Relaxed structures from a DFT study of the reaction Et* + H* → C2H6 (ligand's removal by adsorbed hydrogen; following C2H6 → Et* + H*) on bare Ir(111)

They can include metastable forms and reference structures, such as a clean host or a free molecule. Learned potentials proposed many of the starting structures, and made any amorphous part.

A slab (C2H6Ir64), relaxed in r2SCAN+rVV10 with the first 32 atoms held:
72
Lattice="10.8437 0 0 -5.4218 9.3909 0 0 0 22.5" pbc="T T F"
Ir 0 1.565 6
Ir 2.711 1.565 6
Ir 5.422 1.565 6
Ir 8.133 1.565 6
Ir -1.355 3.913 6
Ir 1.355 3.913 6
Ir 4.066 3.913 6
Ir 6.777 3.913 6
Ir -2.711 6.261 6
Ir 0 6.261 6
Ir 2.711 6.261 6
Ir 5.422 6.261 6
Ir -4.066 8.608 6
Ir -1.355 8.608 6
Ir 1.355 8.608 6
Ir 4.066 8.608 6
Ir 1.355 0.783 8.213
Ir 4.066 0.783 8.213
Ir 6.777 0.783 8.213
Ir 9.488 0.783 8.213
Ir 0 3.13 8.213
Ir 2.711 3.13 8.213
Ir 5.422 3.13 8.213
Ir 8.133 3.13 8.213
Ir -1.356 5.478 8.213
Ir 1.355 5.478 8.213
Ir 4.066 5.478 8.213
Ir 6.777 5.478 8.213
Ir -2.711 7.826 8.213
Ir 0 7.826 8.213
Ir 2.711 7.826 8.213
Ir 5.422 7.826 8.213
Ir 0 0.007 10.39
Ir 2.706 0.009 10.387
Ir 5.416 0.005 10.389
Ir 8.13 0.002 10.386
Ir 6.771 2.35 10.389
Ir -1.351 2.353 10.39
Ir 1.356 2.362 10.412
Ir 4.054 2.354 10.395
Ir -2.711 4.698 10.39
Ir 0.014 4.687 10.409
Ir 2.697 4.687 10.412
Ir 5.412 4.696 10.388
Ir -1.357 7.041 10.389
Ir 1.353 7.038 10.389
Ir 4.059 7.04 10.393
Ir 6.773 7.047 10.387
Ir 2.715 1.524 12.59
Ir -0.024 1.554 12.566
Ir 5.442 1.555 12.568
Ir 8.13 1.565 12.564
Ir -1.377 3.909 12.559
Ir 4.107 3.928 12.586
Ir 6.776 3.917 12.565
Ir -2.715 6.264 12.565
Ir -0.012 6.283 12.557
Ir 2.712 6.291 12.567
Ir 5.423 6.263 12.565
Ir -4.069 8.608 12.565
Ir -1.36 8.611 12.565
Ir 1.353 8.613 12.564
Ir 4.068 8.611 12.566
Ir 1.308 3.95 12.761
H 2.777 3.083 13.57
C 1.021 4.133 14.87
H 0.04 4.586 15.032
H 0.973 3.104 15.233
H 2.172 5.95 15.204
H 3.084 4.465 15.489
C 2.097 4.923 15.585
H 1.858 4.992 16.654

A slab (C2H6Ir64), relaxed in r2SCAN+rVV10 with the first 32 atoms held:
72
Lattice="10.8437 0 0 -5.4218 9.3909 0 0 0 22.5" pbc="T T F"
Ir 0 1.565 6
Ir 2.711 1.565 6
Ir 5.422 1.565 6
Ir 8.133 1.565 6
Ir -1.355 3.913 6
Ir 1.355 3.913 6
Ir 4.066 3.913 6
Ir 6.777 3.913 6
Ir -2.711 6.261 6
Ir 0 6.261 6
Ir 2.711 6.261 6
Ir 5.422 6.261 6
Ir -4.066 8.608 6
Ir -1.355 8.608 6
Ir 1.355 8.608 6
Ir 4.066 8.608 6
Ir 1.355 0.783 8.213
Ir 4.066 0.783 8.213
Ir 6.777 0.783 8.213
Ir 9.488 0.783 8.213
Ir 0 3.13 8.213
Ir 2.711 3.13 8.213
Ir 5.422 3.13 8.213
Ir 8.133 3.13 8.213
Ir -1.356 5.478 8.213
Ir 1.355 5.478 8.213
Ir 4.066 5.478 8.213
Ir 6.777 5.478 8.213
Ir -2.711 7.826 8.213
Ir 0 7.826 8.213
Ir 2.711 7.826 8.213
Ir 5.422 7.826 8.213
Ir 0 0.008 10.39
Ir 2.707 0.008 10.386
Ir 5.417 0.004 10.389
Ir 8.13 0.001 10.385
Ir 6.772 2.349 10.388
Ir -1.351 2.352 10.392
Ir 1.356 2.363 10.414
Ir 4.054 2.355 10.396
Ir -2.71 4.698 10.391
Ir 0.015 4.687 10.406
Ir 2.698 4.688 10.415
Ir 5.413 4.696 10.386
Ir -1.356 7.04 10.391
Ir 1.354 7.037 10.391
Ir 4.06 7.04 10.391
Ir 6.771 7.047 10.385
Ir 2.716 1.522 12.589
Ir -0.024 1.55 12.567
Ir 5.441 1.555 12.568
Ir 8.128 1.562 12.565
Ir -1.376 3.907 12.56
Ir 4.105 3.93 12.588
Ir 6.774 3.916 12.564
Ir -2.718 6.266 12.561
Ir -0.006 6.28 12.56
Ir 2.712 6.29 12.567
Ir 5.422 6.262 12.564
Ir -4.068 8.608 12.564
Ir -1.36 8.609 12.564
Ir 1.355 8.612 12.565
Ir 4.067 8.608 12.567
Ir 1.298 3.946 12.774
H 2.811 3.072 13.564
C 1.102 4.064 14.894
H -1.051 4.3 15.145
H -0.158 5.827 15.136
H 1.124 3.026 15.233
H 2.02 4.552 15.231
C -0.109 4.775 15.449
H -0.078 4.765 16.546

A slab (C2H6Ir64), relaxed in r2SCAN+rVV10 with the first 32 atoms held:
72
Lattice="10.8437 0 0 -5.4218 9.3909 0 0 0 22.5" pbc="T T F"
Ir 0 1.565 6
Ir 2.711 1.565 6
Ir 5.422 1.565 6
Ir 8.133 1.565 6
Ir -1.355 3.913 6
Ir 1.355 3.913 6
Ir 4.066 3.913 6
Ir 6.777 3.913 6
Ir -2.711 6.261 6
Ir 0 6.261 6
Ir 2.711 6.261 6
Ir 5.422 6.261 6
Ir -4.066 8.608 6
Ir -1.355 8.608 6
Ir 1.355 8.608 6
Ir 4.066 8.608 6
Ir 1.355 0.783 8.213
Ir 4.066 0.783 8.213
Ir 6.777 0.783 8.213
Ir 9.488 0.783 8.213
Ir 0 3.13 8.213
Ir 2.711 3.13 8.213
Ir 5.422 3.13 8.213
Ir 8.133 3.13 8.213
Ir -1.356 5.478 8.213
Ir 1.355 5.478 8.213
Ir 4.066 5.478 8.213
Ir 6.777 5.478 8.213
Ir -2.711 7.826 8.213
Ir 0 7.826 8.213
Ir 2.711 7.826 8.213
Ir 5.422 7.826 8.213
Ir 0.006 0.007 10.39
Ir 2.707 0.016 10.408
Ir 5.416 0.003 10.385
Ir 8.131 0.001 10.386
Ir -1.349 2.35 10.389
Ir 1.365 2.342 10.409
Ir 4.048 2.342 10.41
Ir 6.771 2.348 10.39
Ir -2.71 4.695 10.388
Ir 0.002 4.689 10.388
Ir 2.709 4.687 10.391
Ir 5.416 4.691 10.393
Ir -4.065 7.05 10.39
Ir -1.359 7.048 10.39
Ir 1.353 7.045 10.387
Ir 4.067 7.044 10.39
Ir -0.034 1.539 12.595
Ir 5.443 1.561 12.558
Ir 8.137 1.564 12.564
Ir -1.37 3.922 12.562
Ir 4.084 3.93 12.566
Ir 6.784 3.915 12.567
Ir 1.358 3.957 12.591
Ir -2.709 6.257 12.566
Ir 0.002 6.259 12.564
Ir 2.712 6.265 12.564
Ir 5.428 6.26 12.567
Ir -4.073 8.589 12.565
Ir -1.343 8.595 12.558
Ir 1.36 8.606 12.561
Ir 4.066 8.606 12.565
Ir 2.766 1.541 12.78
H 1.269 2.392 13.564
C 3.038 1.392 14.892
H 3.92 0.771 15.063
H 2.168 0.835 15.247
H 4.027 3.299 15.237
H 2.282 3.344 15.499
C 3.172 2.72 15.607
H 3.336 2.549 16.678

A slab (C2H6Ir64), relaxed in r2SCAN+rVV10 with the first 32 atoms held:
72
Lattice="10.8437 0 0 -5.4218 9.3909 0 0 0 22.5" pbc="T T F"
Ir 0 1.565 6
Ir 2.711 1.565 6
Ir 5.422 1.565 6
Ir 8.133 1.565 6
Ir -1.356 3.913 6
Ir 1.356 3.913 6
Ir 4.066 3.913 6
Ir 6.777 3.913 6
Ir -2.711 6.261 6
Ir 0 6.261 6
Ir 2.711 6.261 6
Ir 5.422 6.261 6
Ir -4.066 8.608 6
Ir -1.356 8.608 6
Ir 1.356 8.608 6
Ir 4.066 8.608 6
Ir 1.356 0.783 8.214
Ir 4.066 0.783 8.214
Ir 6.777 0.783 8.214
Ir 9.488 0.783 8.214
Ir 0 3.13 8.214
Ir 2.711 3.13 8.214
Ir 5.422 3.13 8.214
Ir 8.133 3.13 8.214
Ir -1.356 5.478 8.214
Ir 1.356 5.478 8.214
Ir 4.066 5.478 8.214
Ir 6.777 5.478 8.214
Ir -2.711 7.826 8.214
Ir 0 7.826 8.214
Ir 2.711 7.826 8.214
Ir 5.422 7.826 8.214
Ir 0.003 0.011 10.394
Ir 2.707 0.018 10.41
Ir 5.414 0.005 10.389
Ir 8.129 0.002 10.388
Ir 4.049 2.345 10.406
Ir 6.768 2.35 10.39
Ir -1.348 2.35 10.395
Ir 1.368 2.351 10.426
Ir -2.708 4.695 10.392
Ir 0.005 4.688 10.399
Ir 2.701 4.687 10.401
Ir 5.409 4.691 10.396
Ir -4.068 7.05 10.393
Ir -1.356 7.043 10.395
Ir 1.352 7.039 10.39
Ir 4.06 7.04 10.394
Ir -0.021 1.557 12.568
Ir 5.433 1.562 12.562
Ir 8.128 1.565 12.567
Ir -1.372 3.913 12.566
Ir 1.349 3.93 12.642
Ir 4.077 3.924 12.564
Ir 6.776 3.914 12.568
Ir -2.713 6.257 12.569
Ir -0.007 6.27 12.567
Ir 2.715 6.274 12.566
Ir 5.424 6.259 12.57
Ir -4.075 8.593 12.564
Ir -1.346 8.595 12.562
Ir 1.357 8.609 12.564
Ir 4.062 8.606 12.565
Ir 2.716 1.547 12.7
H 1.303 3.983 14.227
C 2.766 1.475 14.82
H 3.634 0.866 15.086
H 2.97 2.5 15.136
H 0.622 1.509 15.203
H -4.09 9.28 15.224
C 1.517 0.939 15.483
H 1.613 0.998 16.574

A slab (C2H6Ir64), relaxed in r2SCAN+rVV10 with the first 32 atoms held:
72
Lattice="10.8437 0 0 -5.4218 9.3909 0 0 0 25" pbc="T T F"
Ir 0 1.565 6
Ir 2.711 1.565 6
Ir 5.422 1.565 6
Ir 8.133 1.565 6
Ir -1.356 3.913 6
Ir 1.356 3.913 6
Ir 4.066 3.913 6
Ir 6.777 3.913 6
Ir -2.711 6.261 6
Ir 0 6.261 6
Ir 2.711 6.261 6
Ir 5.422 6.261 6
Ir -4.066 8.608 6
Ir -1.356 8.608 6
Ir 1.356 8.608 6
Ir 4.066 8.608 6
Ir 1.356 0.783 8.214
Ir 4.066 0.783 8.214
Ir 6.777 0.783 8.214
Ir 9.488 0.783 8.214
Ir 0 3.13 8.214
Ir 2.711 3.13 8.214
Ir 5.422 3.13 8.214
Ir 8.133 3.13 8.214
Ir -1.356 5.478 8.214
Ir 1.356 5.478 8.214
Ir 4.066 5.478 8.214
Ir 6.777 5.478 8.214
Ir -2.711 7.826 8.214
Ir 0 7.826 8.214
Ir 2.711 7.826 8.214
Ir 5.422 7.826 8.214
Ir 0.003 0.011 10.394
Ir 2.707 0.018 10.41
Ir 5.414 0.005 10.389
Ir 8.129 0.002 10.388
Ir 4.049 2.346 10.406
Ir -1.347 2.35 10.394
Ir 1.368 2.351 10.426
Ir 6.768 2.35 10.39
Ir -2.708 4.695 10.392
Ir 0.005 4.688 10.399
Ir 2.701 4.687 10.401
Ir 5.409 4.691 10.396
Ir -4.068 7.05 10.393
Ir -1.356 7.043 10.395
Ir 1.352 7.039 10.39
Ir 4.059 7.04 10.394
Ir -0.021 1.557 12.567
Ir 5.433 1.561 12.561
Ir 8.128 1.565 12.567
Ir -1.371 3.913 12.566
Ir 1.349 3.929 12.643
Ir 4.077 3.924 12.564
Ir 6.777 3.914 12.568
Ir -2.713 6.257 12.568
Ir -0.007 6.27 12.567
Ir 2.716 6.274 12.566
Ir 5.424 6.259 12.57
Ir -4.075 8.593 12.564
Ir -1.346 8.595 12.562
Ir 1.357 8.609 12.564
Ir 4.062 8.606 12.564
Ir 2.716 1.547 12.7
H 1.306 3.981 14.227
C 2.763 1.468 14.82
H 3.627 0.854 15.086
H 2.971 2.491 15.139
H 0.618 1.514 15.202
H -4.104 9.28 15.213
C 1.509 0.936 15.479
H 1.605 0.986 16.571
